Relaxed structures: P63/mmc La(0001) on I41md TaAs(001)

12 cells of La(0001) on 12 of TaAs(001), with [1-210] along [3-10]; the film is strained by +1.9% and −4.8% in the plane and +1.8% along its normal. The learned potential PET-MAD placed the film on the substrate, for up to three pairs of terminations. DFT then relaxed up to 6 Å on each side of the interface, with the rest of the substrate held and the rest of the film rigid, and the same atoms of each slab alone.

The strained slab of P63/mmc La(0001) alone (La48), relaxed in r2SCAN+rVV10:
48
Lattice="3.4374 10.3123 0 -13.7497 0 0 0 0 22.4" pbc="T T F"
La -12.367 0.817 6.9
La -8.646 1.701 6.93
La -4.913 2.554 6.89
La -1.204 3.416 6.908
La -11.21 4.25 6.891
La -7.494 5.134 6.932
La -3.769 5.99 6.904
La -0.061 6.847 6.913
La -10.066 7.708 6.896
La -6.343 8.573 6.924
La -2.621 9.431 6.895
La 1.095 10.283 6.908
La -10.321 0.287 9.723
La -6.602 1.136 9.695
La -2.879 2.002 9.719
La 0.843 2.843 9.693
La -9.18 3.724 9.731
La -5.454 4.574 9.703
La -1.728 5.435 9.729
La 1.985 6.282 9.687
La -8.032 7.162 9.723
La -4.306 8.01 9.701
La -0.589 8.878 9.724
La 3.131 9.72 9.708
La -8.382 0.389 12.809
La -4.658 1.249 12.809
La -0.934 2.108 12.809
La -10.96 2.967 12.809
La -7.236 3.827 12.809
La -3.512 4.686 12.809
La 0.212 5.545 12.809
La -9.814 6.405 12.809
La -6.09 7.264 12.809
La -2.366 8.123 12.809
La 1.358 8.983 12.809
La -8.668 9.842 12.809
La -0.462 0.147 15.59
La -10.488 1.006 15.59
La -6.764 1.865 15.59
La -3.04 2.725 15.59
La 0.684 3.584 15.59
La -9.342 4.443 15.59
La -5.618 5.303 15.59
La -1.894 6.162 15.59
La 1.83 7.021 15.59
La -8.196 7.881 15.59
La -4.472 8.74 15.59
La -0.748 9.6 15.59
